Relaxed surfaces of AlSbO3 (R-3)

Miller indices refer to the conventional cell with roughly a = 4.9 Å, c = 21.9 Å. A slab's termination, or an adsorbate's site, needn't be the most stable one. Unless it was free, the lattice is the bulk crystal's, which may come from another functional.

A (0001) slab (4 Al, 12 O and 4 Sb atoms), relaxed in r2SCAN+rVV10:
20
Lattice="4.8688 0 0 -2.4344 4.2165 0 0 0 25.0523" pbc="T T F"
Sb 0 0 7.136
O -0.857 1.486 8.103
O 1.576 2.731 8.103
O -0.719 4.216 8.103
Al 2.434 1.405 9.139
Al 0 2.811 9.142
O 3.152 0.001 10.178
O 0.859 1.486 10.178
O 3.292 2.729 10.178
Sb 0 0 11.144
Sb 0 2.811 13.908
O 1.577 0.082 14.874
O 4.009 1.325 14.874
O 1.717 2.81 14.874
Al 0 0 15.911
Al 2.434 1.405 15.913
O 3.293 0.08 16.95
O 0.857 1.325 16.95
O 3.153 2.812 16.95
Sb 0 2.811 17.917
